Relaxed structures: amorphous Hf56Zr44 oxide

A learned potential made each cell by melting and quenching, and DFT then relaxed it at 0 K.

A cell of the glass, with its volume free (Hf19O68Zr15), relaxed in r2SCAN+rVV10:
102
Lattice="10.7138 0 0 0 10.7138 0 0 0 10.7138" pbc="T T T"
O 4.755 2.426 0.24
Hf 4.21 8.594 0.368
Hf 4.284 4.983 0.517
Zr 0.585 8.1 0.82
Hf 0.1 1.43 1.049
O 7.336 6.234 1.002
O 8.734 9.939 0.962
O 6.386 0.481 1.098
O 2.52 8.126 1.21
Hf 7.541 8.345 1.201
O 0.193 3.438 1.331
O 2.553 4.552 1.359
O 2.1 1.528 1.511
Hf 6.536 2.509 1.506
O 0.596 6.016 1.601
O 3.838 10.426 1.571
O 9.463 7.659 1.708
O 5.59 8.602 1.777
Zr 9.29 5.555 1.93
O 5.279 3.963 2.023
O 0.506 10.153 2.014
O 4.605 6.316 2.161
O 7.884 3.885 2.536
O 9.434 1.434 2.614
Hf 5.54 10.505 2.881
Hf 2.348 0.206 3.025
Hf 1.445 4.425 2.99
Hf 6.262 5.386 3.077
O 7.46 9.466 3.07
Zr 9.433 10.123 3.295
O 6.502 1.645 3.426
O 7.983 6.476 3.53
O 1.782 2.588 3.689
O 10.339 5.078 3.713
Hf 3.914 7.438 3.836
O 2.645 9.025 3.798
O 4.056 0.944 3.877
O 2.611 5.644 4.133
Zr 8.534 2.57 4.241
O 5.251 9.061 4.287
O 0.975 0.047 4.644
O 5.675 6.63 4.618
O 9.234 8.496 4.562
O 5.972 4.156 4.674
Hf 7.079 8.195 4.714
O 8.634 0.486 4.881
Zr 9.591 6.503 5.109
O 0.769 7.363 5.057
Zr 5.16 2.301 5.208
O 10.236 2.51 5.318
Hf 1.454 1.856 5.503
O 8.705 4.514 5.569
O 3.409 7.485 5.812
Zr 1.752 9.037 5.774
O 7.317 2.444 5.908
O 3.34 2.501 6.108
Hf 1.858 5.936 6.07
O 5.619 0.616 6.193
O 1.266 3.986 6.251
O 7.841 6.904 6.262
O 7.234 9.344 6.345
Zr 6.884 4.868 6.478
Hf 7.731 0.583 6.727
O 2.828 10.467 6.674
O 10.532 6.027 6.965
Zr 9.98 3.55 7.153
O 0.19 9.41 7.181
O 5.495 3.537 7.282
O 3.35 5.19 7.28
O 1.069 1.766 7.5
O 9.245 1.648 7.65
O 1.98 7.515 7.649
Zr 4.45 10.654 7.719
O 5.14 8.715 7.82
Hf 2.515 3.357 7.937
O 6.164 6.329 8.025
Zr 4.108 6.942 7.964
Hf 7.22 8.27 8.047
O 8.133 4.274 8.096
Hf 0.051 7.677 8.368
O 8.505 10.019 8.424
Zr 10.682 0.319 8.572
O 6.367 0.808 8.586
O 3.801 1.795 8.685
O 0.581 3.914 8.767
O 8.739 7.174 8.928
Zr 5.753 2.737 9.1
O 2.943 4.244 9.726
Zr 7.789 5.492 9.697
O 3.84 10.037 9.715
O 0.21 9.152 9.812
O 0.831 6.681 9.932
O 1.379 0.977 9.966
O 5.943 4.582 10.042
O 4.149 6.832 10.02
O 6.758 8.809 10.079
Zr 7.772 0.276 10.196
O 9.634 1.117 10.189
O 7.409 2.395 10.409
Hf 0.988 4.756 10.586
O 9.452 5.006 10.647
Hf 3.274 1.046 10.671

A cell of the glass, with its volume free (Hf19O68Zr15), relaxed in r2SCAN+rVV10:
102
Lattice="10.8148 0 0 0 10.8148 0 0 0 10.8148" pbc="T T T"
O 3.935 3.873 0.229
Zr 8.211 5.986 0.165
O 10.021 7.123 0.218
O 0.926 1.1 0.27
Hf 7.42 1.39 0.637
Hf 0.677 5.687 0.578
O 7.315 7.733 0.71
Zr 8.946 8.923 0.681
O 1.22 3.681 0.831
O 9.645 4.639 0.807
O 2.473 6.578 0.879
Hf 2.686 2.32 1.194
Zr 4.912 10.141 1.237
O 9.503 2.26 1.336
O 4.409 8.151 1.348
O 0.024 9.473 1.305
Zr 5.521 4.314 1.382
O 8.559 10.735 1.71
O 7.082 3.042 1.775
Hf 10.627 0.637 1.936
O 3.379 0.333 2.107
O 6.063 0.852 2.062
O 7.568 5.53 2.132
O 4.023 3.117 2.535
Zr 8.742 3.904 2.547
O 5.019 5.852 2.53
O 0.575 6.279 2.682
O 8.891 8.036 2.695
O 6.267 9.327 2.739
O 1.358 1.639 2.827
Hf 3.271 7.112 2.791
Zr 6.606 7.314 2.889
Hf 0.021 8.199 3.044
O 2.137 8.698 3.29
Hf 7.187 0.078 3.63
O 0.166 10.237 3.654
Zr 2.298 0.042 3.94
O 8.967 1.376 4.048
O 10.179 4.134 3.997
O 2.655 5.67 4.147
O 4.737 7.764 4.079
Zr 3.463 3.675 4.343
O 7.635 3.954 4.296
Zr 0.693 5.468 4.775
O 7.123 6.818 4.824
O 8.251 9.569 4.876
O 6.092 0.781 5.045
O 10.63 7.53 5.03
O 3.309 1.797 5.172
O 3.633 10.076 5.23
O 1.647 3.69 5.25
Hf 9.901 10.768 5.285
O 4.961 4.206 5.368
Zr 9.165 3 5.492
O 0.996 0.735 5.581
Hf 6.709 4.91 5.801
Zr 4.5 8.35 5.955
Zr 8.636 7.714 6.086
O 8.74 5.548 6.282
Hf 4.626 0.766 6.395
O 2.648 7.827 6.485
O 7.539 3.162 6.575
O 9.506 1.295 6.737
Zr 1.544 2.312 6.801
O 10.576 3.641 6.787
O 0.997 5.918 6.847
O 9.968 9.468 6.812
O 4.884 6.485 6.892
O 5.204 9.801 7.283
Hf 0.792 8.162 7.441
O 7.151 7.929 7.48
Hf 2.95 5.918 7.574
O 2.817 0.85 7.654
O 2.923 3.817 7.756
O 9.919 7.254 7.794
O 5.315 1.926 7.879
O 7.569 0.343 7.952
O 6.037 4.396 8.019
Hf 9.905 5.208 7.991
Hf 9.717 0.082 8.443
Zr 7.372 2.358 8.398
O 0.516 1.718 8.683
Hf 6.104 6.304 8.696
Hf 6.671 9.549 8.747
O 0.692 9.795 8.745
O 2.011 7.317 8.909
O 9 3.614 9.022
O 8.118 6.007 8.997
Zr 4.454 3.377 9.128
O 4.042 5.801 9.257
Hf 2.119 0.307 9.457
O 0.414 4.829 9.53
O 5.367 8.065 9.484
O 8.674 9.43 9.513
O 8.92 1.325 9.895
O 3.413 1.682 10.2
O 6.343 2.6 10.159
Hf 10.473 2.893 10.302
Hf 3.538 7.668 10.3
O 3.269 9.68 10.314
O 6.299 10.57 10.543
O 6.202 5.418 10.62

A cell of the glass, with its volume free (Hf19O68Zr15), relaxed in r2SCAN+rVV10:
102
Lattice="10.8333 0 0 0 10.8333 0 0 0 10.8333" pbc="T T T"
O 3.144 3.724 0.021
O 6.049 7.343 0.053
O 1.159 7.922 0.119
O 7.9 1.964 0.194
O 10.511 5.155 0.698
O 5.683 0.151 0.773
O 7.235 4.219 0.769
O 8.705 7.049 0.779
O 3.152 6.111 1.057
O 9.443 0.359 1.247
Hf 9.23 3.417 1.352
Zr 7.069 6.213 1.423
Hf 1.178 6.37 1.397
Zr 7.504 0.53 1.729
O 7.33 9.252 1.684
Hf 3.907 0.853 1.773
O 2.333 2.157 1.916
O 4.943 2.622 2.016
Zr 3.483 4.206 1.969
O 2.22 10.287 2.122
O 5.342 5.23 2.338
Zr 0.246 0.432 2.536
O 1.596 4.651 2.481
O 10.499 2.545 2.605
O 7.972 2.314 2.698
O 8.292 4.827 2.819
Hf 6.458 3.559 3.025
O 4.063 7.822 3.15
O 10.034 9.49 3.093
O 0.995 7.093 3.186
O 6.934 6.965 3.357
O 4.532 0.151 3.602
Zr 7.837 8.855 3.562
O 7.602 0.054 3.776
O 3.581 5.101 4.213
Hf 5.075 6.508 4.297
Zr 3.631 9.301 4.31
O 10.711 0.789 4.441
O 5.807 2.299 4.491
Zr 1.512 5.141 4.482
Zr 0.154 8.408 4.461
Hf 10.151 2.716 4.648
O 10.291 4.861 4.6
O 9.121 7.498 4.552
O 6.31 4.749 4.745
O 5.94 9.036 4.681
O 1.385 3.086 4.778
Zr 8.301 5.62 4.764
Zr 6.094 0.355 5.14
O 1.752 9.462 5.216
O 8.417 3.439 5.567
O 1.142 6.817 5.652
O 3.977 7.662 5.748
O 6.415 6.848 6.118
Hf 5.62 3.335 6.239
O 4.43 10.29 6.266
O 10.271 8.813 6.505
O 7.408 9.932 6.552
Hf 1.728 2.712 6.73
O 2.041 4.79 6.712
O 2.186 0.77 6.813
O 10.553 2.688 6.782
O 8.798 5.862 6.79
O 5.945 1.421 6.878
Zr 5.704 8.704 6.903
O 3.822 2.708 7.023
O 4.687 5.059 7.168
Hf 2.994 6.548 7.176
Zr 10.681 6.75 7.242
Hf 1.179 9.903 7.261
Hf 9.089 3.864 7.531
O 6.923 3.97 7.653
O 1.605 7.899 7.83
Hf 4.133 0.706 7.967
Zr 8.723 9.373 7.984
Zr 6.467 6.029 8.051
O 4.688 7.382 8.283
O 7.143 8.033 8.436
O 10.35 10.691 8.356
O 10.569 5.146 8.487
O 2.559 10.126 8.731
O 5.386 10.105 8.69
O 8.558 2.381 8.775
O 2.025 2.713 8.821
O 9.814 7.759 8.824
Hf 3.736 3.938 8.867
O 2.849 5.79 9.101
O 5.125 2.393 9.25
O 8.058 5.163 9.361
O 5.374 5.066 9.71
Hf 6.873 3.272 9.759
O 8.042 10.255 9.778
Hf 9.556 0.917 10.03
Hf 9.583 6.211 10.069
Hf 4.14 6.836 10.303
Hf 6.148 9.383 10.414
O 3.227 0.791 10.679
O 10.488 2.666 10.705
O 4.028 8.821 10.737
Zr 2.148 9.693 10.695
O 0.684 0.361 10.787
Hf 1.702 2.222 10.763

A cell of the glass, with its volume free (Hf19O68Zr15), relaxed in r2SCAN+rVV10:
102
Lattice="10.8146 0 0 0 10.8146 0 0 0 10.8146" pbc="T T T"
O 0.967 0.462 0.21
O 3.702 7.019 0.164
O 6.587 7.565 0.219
O 0.9 8.767 0.227
O 5.93 10.038 0.22
Zr 2.274 2.178 0.274
Hf 9.712 0.612 0.627
O 5.759 5.2 0.613
O 0.308 6.103 0.608
O 8.525 5.584 0.949
O 3.205 9.735 0.904
Zr 4.818 8.466 1.067
O 8.334 9.955 1.083
O 2.887 4.082 1.247
Hf 4.843 3.549 1.286
O 5.032 1.534 1.612
O 0.154 3.577 1.664
Hf 9.71 7.463 1.834
Zr 6.937 0.525 1.935
O 8.549 1.62 1.938
Hf 1.596 5.443 2.033
Hf 1.497 10.018 1.96
O 2.365 1.377 2.239
Zr 6.877 5.911 2.239
O 6.666 3.773 2.37
O 10.792 0.523 2.592
O 2.378 7.191 2.631
O 5.494 7.392 2.665
O 10.731 8.904 2.841
O 5.383 9.96 2.818
O 8.083 7.471 2.976
O 10.634 6.169 3.069
Zr 4.075 0.775 3.298
Zr 0.229 2.494 3.422
O 4.172 3.396 3.45
O 2.747 9.905 3.581
O 7.945 10.157 3.648
O 1.511 4.367 3.754
O 6.176 1.421 4.007
Zr 6.585 8.718 4.059
Hf 6.042 3.454 4.197
Hf 9.863 10.224 4.235
O 6.435 5.466 4.26
Zr 2.8 7.928 4.443
O 9.879 3.84 4.534
O 9.665 1.365 4.67
O 3.439 5.925 4.912
O 1.557 2.12 4.99
Hf 0.061 5.606 4.976
O 4.726 8.14 5.041
Zr 2.884 3.727 5.2
O 4.001 1.46 5.263
O 1.098 7.423 5.482
O 0.727 10.497 5.525
O 9.573 8.869 5.731
O 6.154 10.11 5.711
O 7.138 3.109 5.832
Zr 5.23 6.184 5.756
O 6.942 7.548 5.816
Hf 9.064 2.656 6.002
O 4.753 4.112 6.197
Hf 6.116 1.177 6.287
O 1.35 4.729 6.261
O 9.397 5.863 6.273
O 2.869 9.334 6.307
Zr 2.37 0.716 6.431
Hf 0.738 8.958 6.823
Hf 8.609 7.509 6.896
O 8.044 1.166 7.069
Zr 4.873 9.207 7.062
O 2.659 2.687 7.38
O 4.692 7.214 7.436
O 4.4 0.387 7.452
O 10.108 2.899 7.657
Zr 0.964 3.982 8.111
O 10.114 8.266 8.121
O 1.389 10.569 8.063
O 5.905 2.19 8.195
Hf 4.386 3.629 8.314
O 6.438 9.973 8.493
O 2.805 5.019 8.624
O 1.793 7.874 8.642
O 7.607 7.335 8.656
O 5.44 5.266 8.803
Zr 8.109 1.945 9.055
O 10.595 5.4 9.074
Zr 3.593 6.812 9.068
O 4.034 9.11 9.155
Hf 5.213 0.51 9.529
O 8.134 4.152 9.534
O 8.901 0.018 9.596
Hf 0.113 7.334 9.736
Hf 2.214 9.822 9.786
O 3.223 0.793 9.889
Hf 7.032 5.805 9.9
O 1.055 3.283 10.008
Hf 7.645 9.161 10.046
O 4.232 2.961 10.223
O 9.569 2.329 10.441
O 6.794 1.485 10.49
O 9.249 7.9 10.666
Hf 9.923 4.287 10.786
